Relaxed point defects in AlSiCN (P3m1)

Each is one defect in a periodic cell, named by the atoms that it adds and removes. Nearby atoms may have rearranged, and its site needn't be the most stable one. Unless it was free, the lattice is the bulk crystal's, which may come from another functional.

One interstitial Ne atom (Al39C39N39NeSi39), relaxed in r2SCAN:
157
Lattice="10.8176 2.6767 5.0218 6.1815 5.3533 -10.0437 -1.5454 8.03 10.0437" pbc="T T T"
Si 6.159 7.15 -7.604
C 6.131 5.325 -7.051
Ne 7.724 6.246 -5.753
Al 6.099 5.308 -4.972
Al 9.349 5.309 -4.97
Al 10.823 8.037 -5.02
Al 13.901 8.03 -5.028
Al 16.991 8.027 -5.019
Al 7.723 8.123 -4.973
N 12.362 7.135 -4.37
N 4.587 4.436 -4.35
N 7.724 4.425 -4.343
N 6.146 7.157 -4.345
N 9.301 7.159 -4.344
Si 7.725 4.449 -2.552
Si 6.167 7.146 -2.553
Si 9.281 7.147 -2.553
Si 12.357 7.138 -2.559
Si 15.43 7.126 -2.584
Si 4.634 9.816 -2.559
Si 10.816 9.816 -2.559
Si 13.901 9.816 -2.565
Si 4.621 4.455 -2.543
Si 7.725 9.831 -2.544
C 4.633 2.673 -1.996
C 3.084 5.356 -1.995
C 6.175 5.352 -2.003
C 9.275 5.352 -2.002
C 12.365 5.354 -1.991
C 4.626 8.036 -1.986
C 7.724 8.036 -2.004
C 10.822 8.036 -1.986
C 13.898 8.031 -2.005
C 6.176 10.71 -1.995
C 9.273 10.71 -1.998
C 12.359 10.709 -2.002
Al 1.544 2.684 0.003
Al 4.639 2.678 0
Al 3.09 5.362 0
Al 6.178 5.355 0.001
Al 9.27 5.354 0.002
Al 12.361 5.353 0.009
Al 4.631 8.035 0.008
Al 7.723 8.033 0
Al 10.815 8.03 0.008
Al 13.886 8.03 -0.001
Al 6.179 10.704 0.001
Al 9.276 10.704 -0.002
Al 12.359 10.707 0
Al 15.441 10.713 0.001
N 3.092 1.786 0.641
N 1.544 4.477 0.634
N 4.633 4.463 0.65
N 7.723 4.463 0.648
N 9.266 7.139 0.648
N 7.727 9.816 0.65
N 6.181 12.488 0.641
N 9.288 12.484 0.634
N 12.365 12.491 0.649
N 10.814 4.463 0.654
N 3.09 7.142 0.655
N 6.179 7.14 0.65
N 12.354 7.135 0.657
N 4.635 9.818 0.654
N 10.817 9.813 0.651
N 13.901 9.813 0.652
N 15.452 12.497 0.652
Si 3.11 1.797 2.441
Si 1.544 4.486 2.439
Si 6.181 12.469 2.441
Si 9.294 12.48 2.439
Si 6.186 1.785 2.457
Si 4.638 4.468 2.458
Si 7.725 4.463 2.457
Si 10.815 4.462 2.463
Si 3.089 7.143 2.462
Si 6.181 7.141 2.46
Si 9.269 7.137 2.457
Si 12.359 7.139 2.464
Si 4.633 9.812 2.461
Si 7.729 9.811 2.458
Si 10.82 9.812 2.458
Si 13.907 9.815 2.462
Si 12.367 12.49 2.457
C 1.544 2.733 2.993
C 4.646 2.684 3.017
C 7.727 2.679 3.016
C 3.093 5.362 3.019
C 6.182 5.358 3.02
C 9.269 5.354 3.017
C 12.361 5.354 3.022
C 1.541 8.031 3.024
C 4.635 8.03 3.023
C 7.727 8.029 3.021
C 10.812 8.03 3.017
C 3.085 10.701 3.02
C 6.181 10.696 3.019
C 9.277 10.7 3.017
C 12.363 10.705 3.021
C 7.775 13.356 2.994
C 10.827 13.383 3.018
C 13.907 13.382 3.018
Al -0.012 5.371 5.02
Al 3.097 5.371 5.021
Al 6.181 5.358 5.023
Al 9.266 5.356 5.016
Al 1.54 8.03 5.026
Al 4.636 8.033 5.026
Al 7.727 8.03 5.023
Al 10.814 8.032 5.015
Al 3.078 10.693 5.022
Al 6.181 10.698 5.026
Al 9.28 10.693 5.02
Al 12.363 10.704 5.023
Al 10.834 13.381 5.021
Al 13.907 13.377 5.016
N 1.542 4.515 5.693
N 4.636 4.469 5.674
N 7.724 4.46 5.669
N 10.811 4.464 5.661
N 3.09 7.147 5.674
N 6.182 7.141 5.671
N 9.272 7.138 5.67
N 1.538 9.809 5.679
N 4.63 9.815 5.675
N 7.731 9.812 5.676
N 10.819 9.811 5.673
N 9.315 12.466 5.696
N 12.368 12.486 5.674
N 13.892 15.159 5.654
Si -0.004 7.141 7.487
Si 3.092 7.141 7.484
Si 6.181 7.14 7.48
Si 9.268 7.143 7.479
Si 1.542 9.811 7.487
Si 4.636 9.816 7.485
Si 7.725 9.816 7.488
Si 10.815 9.816 7.482
Si 9.283 12.484 7.503
Si 12.362 12.489 7.483
C 9.26 5.36 8.038
C 1.544 8.028 8.044
C 4.637 8.032 8.039
C 7.725 8.032 8.043
C 10.813 8.037 8.04
C 6.18 10.699 8.059
C 9.272 10.703 8.053
Al 1.552 8.026 10.046
Al 4.642 8.03 10.036
Al 7.726 8.033 10.046
Al 6.18 10.704 10.054
Al 9.268 10.709 10.053
N 4.634 9.811 10.695
N 7.725 9.815 10.699
N 10.812 9.822 10.7
Si 7.728 9.814 12.507
C 9.27 10.709 13.067
